Relaxed surfaces of Nb3AlC (Cmcm)

Miller indices refer to the conventional cell with roughly a = 3.3 Å, b = 10.9 Å, c = 8.6 Å. A slab's termination, or an adsorbate's site, needn't be the most stable one. Unless it was free, the lattice is the bulk crystal's, which may come from another functional.

A (010) slab (4 Al, 4 C and 12 Nb atoms), relaxed in r2SCAN:
20
Lattice="3.2471 0 0 0 8.5321 0 0 0 25.7495" pbc="T T F"
Al 0 6.399 7.357
Nb 1.624 4.684 8.79
Nb 1.624 8.115 8.79
Nb 0 2.133 9.739
C 0 4.273 10.126
C 0 8.525 10.126
Nb 0 6.399 10.656
Nb 1.624 0.39 11.552
Nb 1.624 3.876 11.552
Al 0 2.133 12.893
Al 1.624 6.399 12.857
Nb 0 4.656 14.198
Nb 0 8.142 14.198
Nb 1.624 2.133 15.094
C 1.624 0.007 15.624
C 1.624 4.259 15.624
Nb 1.624 6.399 16.01
Nb 0 0.417 16.959
Nb 0 3.849 16.959
Al 1.624 2.133 18.393

A (010) slab with H added as an adsorbate (8 Al, 8 C, 1 H and 24 Nb atoms), relaxed in r2SCAN with the first 20 atoms held:
41
Lattice="6.4943 0 0 0 8.5321 0 0 0 25.7495" pbc="T T F"
Al 0 6.399 6.107
Al 3.247 6.399 6.107
Nb 1.624 4.684 7.54
Nb 4.871 4.684 7.54
Nb 1.624 8.115 7.54
Nb 4.871 8.115 7.54
Nb 0 2.133 8.489
Nb 3.247 2.133 8.489
C 0 4.273 8.876
C 3.247 4.273 8.876
C 0 8.525 8.876
C 3.247 8.525 8.876
Nb 0 6.399 9.406
Nb 3.247 6.399 9.406
Nb 1.624 0.39 10.302
Nb 4.871 0.39 10.302
Nb 1.624 3.876 10.302
Nb 4.871 3.876 10.302
Al 1.624 6.399 11.607
Al 4.871 6.399 11.607
Al 0 2.129 11.636
Al 3.247 2.137 11.636
Nb 0 4.655 12.941
Nb 0 8.125 12.948
Nb 3.247 8.145 12.935
Nb 3.247 4.684 12.961
Nb 1.623 2.126 13.826
Nb 4.872 2.126 13.826
C 1.618 4.244 14.365
C 4.876 4.244 14.365
C 1.62 8.527 14.362
C 4.874 8.527 14.362
Nb 1.634 6.385 14.806
Nb 4.86 6.385 14.806
Nb 0 0.437 15.695
Nb 3.247 0.383 15.695
Nb 0 3.836 15.708
Nb 3.247 3.843 15.7
H 0 5.885 15.962
Al 1.639 2.12 17.124
Al 4.855 2.12 17.124

A (010) slab with H added as an adsorbate (8 Al, 8 C, 1 H and 24 Nb atoms), relaxed in r2SCAN with the first 20 atoms held:
41
Lattice="6.4943 0 0 0 8.5321 0 0 0 25.7495" pbc="T T F"
Al 0 6.399 6.107
Al 3.247 6.399 6.107
Nb 1.624 4.684 7.54
Nb 4.871 4.684 7.54
Nb 1.624 8.115 7.54
Nb 4.871 8.115 7.54
Nb 0 2.133 8.489
Nb 3.247 2.133 8.489
C 0 4.273 8.876
C 3.247 4.273 8.876
C 0 8.525 8.876
C 3.247 8.525 8.876
Nb 0 6.399 9.406
Nb 3.247 6.399 9.406
Nb 1.624 0.39 10.302
Nb 4.871 0.39 10.302
Nb 1.624 3.876 10.302
Nb 4.871 3.876 10.302
Al 1.624 6.399 11.607
Al 4.871 6.399 11.607
Al 0.002 2.132 11.643
Al 3.245 2.132 11.643
Nb 3.25 4.656 12.942
Nb 6.491 4.656 12.942
Nb 0.006 8.142 12.953
Nb 3.241 8.142 12.953
Nb 1.624 2.125 13.849
Nb 4.871 2.139 13.843
C 4.871 0.008 14.356
C 1.624 4.263 14.357
C 4.871 4.265 14.374
C 1.624 8.525 14.367
Nb 1.624 6.391 14.757
Nb 4.871 6.4 14.752
Nb 3.252 0.427 15.707
Nb 6.489 0.427 15.707
Nb 0.013 3.85 15.704
Nb 3.234 3.85 15.704
H 4.871 0.443 17.032
Al 1.624 2.145 17.135
Al 4.871 2.247 17.144

A (010) slab (8 Al, 8 C and 24 Nb atoms), relaxed in r2SCAN with the first 20 atoms held:
40
Lattice="6.4943 0 0 0 8.5321 0 0 0 25.7495" pbc="T T F"
Al 0 6.399 6.107
Al 3.247 6.399 6.107
Nb 1.624 4.684 7.54
Nb 4.871 4.684 7.54
Nb 1.624 8.115 7.54
Nb 4.871 8.115 7.54
Nb 0 2.133 8.489
Nb 3.247 2.133 8.489
C 0 4.273 8.876
C 3.247 4.273 8.876
C 0 8.525 8.876
C 3.247 8.525 8.876
Nb 0 6.399 9.406
Nb 3.247 6.399 9.406
Nb 1.624 0.39 10.302
Nb 4.871 0.39 10.302
Nb 1.624 3.876 10.302
Nb 4.871 3.876 10.302
Al 1.624 6.399 11.607
Al 4.871 6.399 11.607
Al 0 2.133 11.637
Al 3.247 2.133 11.637
Nb 3.247 8.141 12.95
Nb 0 4.658 12.952
Nb 3.247 4.658 12.951
Nb 0 8.14 12.952
Nb 1.624 2.132 13.825
Nb 4.87 2.132 13.825
C 1.623 0.01 14.373
C 4.872 0.01 14.373
C 1.621 4.254 14.374
C 4.874 4.254 14.374
Nb 1.622 6.398 14.766
Nb 4.872 6.398 14.766
Nb 0 0.421 15.71
Nb 3.247 0.405 15.706
Nb 0 3.843 15.709
Nb 3.247 3.859 15.706
Al 1.638 2.132 17.142
Al 4.856 2.132 17.142
